Relaxed surfaces of PbC2Si (P3m1)

Miller indices refer to the conventional cell with roughly a = 3.4 Å, c = 5.7 Å. A slab's termination, or an adsorbate's site, needn't be the most stable one. Unless it was free, the lattice is the bulk crystal's, which may come from another functional.

A (01-11) slab (24 C, 12 Pb and 12 Si atoms), relaxed in PBEsol with the first 22 atoms held:
48
Lattice="6.5855 0 0 1.7296 6.5245 0 0 0 29.9988" pbc="T T F"
C 1.768 1.277 12.403
C 2.633 4.539 12.403
C 5.433 0.306 12.637
C 6.297 3.568 12.637
Si 6.768 1.697 13.25
Si 7.633 4.959 13.25
Pb 3.462 0.828 13.69
Pb 4.327 4.09 13.69
C 3.498 2.564 14.999
C 4.362 5.827 14.999
C 0.577 1.593 15.233
C 1.442 4.855 15.233
Si 1.913 2.984 15.847
Si 2.777 6.247 15.847
Pb 5.192 2.115 16.287
Pb 6.057 5.377 16.287
C 4.362 0.589 17.596
C 5.227 3.852 17.596
C 2.306 2.88 17.83
C 3.171 6.142 17.83
Si 2.777 1.009 18.443
Si 3.642 4.272 18.443
C 3.122 0.41 7.756
C 2.708 1.587 7.796
C 3.751 4.336 7.928
Pb 6.775 1.774 8.056
Pb 1.401 4.913 8.051
Si 5.119 5.313 8.469
Si 3.893 2.738 8.583
C 6.508 0.074 9.615
C 7.333 3.33 9.649
C 4.568 2.277 10.257
C 5.463 5.535 10.301
Si 5.053 0.4 10.723
Si 5.905 3.684 10.766
Pb 2.375 2.854 11.028
Pb 3.311 6.112 10.963
Pb 6.111 0.187 19.068
Pb 6.954 3.331 19.054
C 3.129 0.915 20.251
C 3.967 4.221 20.316
C 7.014 5.116 20.448
Si 5.277 5.543 20.461
C 6.16 1.863 20.592
Si 4.39 2.381 20.777
C 2.885 1.564 21.536
Pb 2.137 4.642 21.965
Pb 0.848 1.64 22.579

A (11-20) slab (14 C, 7 Pb and 7 Si atoms), relaxed in PBEsol:
28
Lattice="5.6549 0 0 0 5.8455 0 0 0 24.5448" pbc="T T F"
Pb 5.62 3.873 6.912
C 4.538 1.925 7.044
Si 2.93 2.179 7.755
C 2.004 3.729 7.779
Pb 0.018 0.979 8.701
C 4.687 4.851 8.751
Si 2.833 4.875 9
C 2.298 0.936 9.058
C 4.761 1.931 10.52
Pb 0.071 3.913 10.486
Si 2.896 1.964 10.662
C 2.37 3.908 10.676
Pb 0.074 0.998 12.272
C 2.379 0.978 12.272
Si 2.922 4.879 12.272
C 4.788 4.858 12.272
Si 2.896 1.964 13.883
C 2.37 3.908 13.869
C 4.761 1.931 14.025
Pb 0.071 3.913 14.059
C 2.298 0.936 15.486
Si 2.833 4.875 15.545
Pb 0.018 0.979 15.843
C 4.687 4.851 15.794
Si 2.93 2.179 16.79
C 2.004 3.729 16.766
C 4.538 1.925 17.501
Pb 5.62 3.873 17.633

A (01-11) slab (12 C, 6 Pb and 6 Si atoms), relaxed in PBEsol with the first 10 atoms held:
24
Lattice="3.3749 0 0 -1.6875 6.3656 0 0 0 29.5588" pbc="T T F"
Si 0 6.108 11.963
Pb 1.687 3.134 12.403
C 0 2.724 13.712
C 1.687 0.149 13.946
Si 0 1.084 14.559
Pb 0 4.476 14.999
C 1.687 4.066 16.308
C 0 1.491 16.542
Si 1.687 2.426 17.156
Pb 1.687 5.818 17.596
Pb 0.002 5.203 7.049
C 1.688 6.164 8.434
C 0 3.914 9.174
Pb 0 1.695 9.535
Si 1.688 4.74 9.649
C 1.688 1.363 11.029
C 1.688 5.217 11.514
C 0 5.447 18.94
C 1.687 2.758 19.067
Si 0 3.678 19.615
Pb 1.688 0.826 20.473
C 0 3.926 21.479
C 0 0.095 21.67
Si 1.687 4.675 21.781

A (11-21) slab (14 C, 7 Pb and 7 Si atoms), relaxed in PBEsol with the first 10 atoms held:
28
Lattice="5.8455 0 0 2.9228 5.9013 0 0 0 25.4629" pbc="T T F"
C 1.949 1.237 11.1
Si 3.897 1.763 11.257
C 3.897 3.532 11.785
Pb 7.794 4.457 12.061
C 4.871 0.755 12.717
Si 0.974 1.28 12.874
C 6.82 3.049 13.402
Pb 4.871 3.975 13.678
C 1.949 0.272 14.334
Si 3.897 0.798 14.491
Pb 2.061 0.071 6.814
C 2.121 1.831 8.308
C 3.9 4.456 8.315
Pb 7.636 5.418 8.372
Si 3.704 2.664 8.567
C 4.935 1.677 9.598
Si 6.806 2.219 9.725
C 6.869 4.071 10.061
Pb 4.854 4.976 10.309
C 4.053 2.525 15.245
Pb 1.965 3.305 15.425
C 7.777 5.618 15.735
Si 0.829 0.207 15.861
C 1.142 1.781 16.906
C 4.964 5.392 17.133
C 2.141 0.894 17.388
Si 6.772 5.82 17.384
Pb 4.826 2.764 17.516

A (20-21) slab (32 C, 16 Pb and 16 Si atoms), relaxed in PBEsol with the first 22 atoms held:
64
Lattice="6.7498 0 0 1.6875 11.6814 0 0 0 25.7392" pbc="T T F"
Pb 3.375 4.503 11.455
Pb 6.75 4.503 11.455
Si 1.687 1.537 11.694
Si 5.062 1.537 11.694
C 3.375 6.725 12.029
C 6.75 6.725 12.029
C 1.687 3.325 12.156
C 5.062 3.325 12.156
Pb 3.375 9.979 12.87
Pb 6.75 9.979 12.87
Si 1.687 7.013 13.109
Si 5.062 7.013 13.109
C 1.687 0.519 13.444
C 5.062 0.519 13.444
C 1.687 8.8 13.571
C 5.062 8.8 13.571
Pb 1.687 3.772 14.285
Pb 5.062 3.772 14.285
Si 3.375 0.806 14.524
Si 6.75 0.806 14.524
C 1.687 5.994 14.859
C 5.062 5.994 14.859
C 2.663 8.053 6.909
C 3.913 8.073 6.907
Pb 3.366 11.516 7.067
Pb 1.336 4.253 7.739
Si 1.131 7.612 7.816
Si 5.451 8.19 7.92
Pb 4.658 5.305 8.04
C 1.752 1.808 8.202
C 5.195 2.375 8.647
C 5.954 3.498 8.847
Si 3.298 2.31 9.15
Si 6.919 1.847 9.155
C 3.015 4.165 9.286
C 5.065 7.339 9.501
C 1.602 7.421 9.518
Pb 1.682 10.594 9.616
Pb 5.038 10.698 9.69
Si 3.354 7.711 10.376
Si 6.712 7.726 10.443
C 3.39 1.233 10.742
C 3.36 9.54 10.697
C 6.726 9.588 10.696
C 6.787 1.138 10.847
C 3.377 2.599 15.121
C 6.746 2.596 15.134
Pb 5.061 9.112 15.745
Si 3.486 6.249 15.873
Si 6.639 6.251 15.875
Pb 1.688 8.974 15.948
C 1.694 11.351 16.148
C 5.061 11.384 16.146
C 3.481 7.882 16.756
C 6.643 7.885 16.759
Si 5.073 0.233 16.91
Si 1.681 0.257 16.904
C 4.381 4.963 17.157
C 5.743 4.964 17.158
Pb 6.708 2.869 17.445
Pb 3.417 2.869 17.452
C 1.688 1.671 17.942
C 5.063 1.573 17.994
Pb 5.06 7.416 18.526
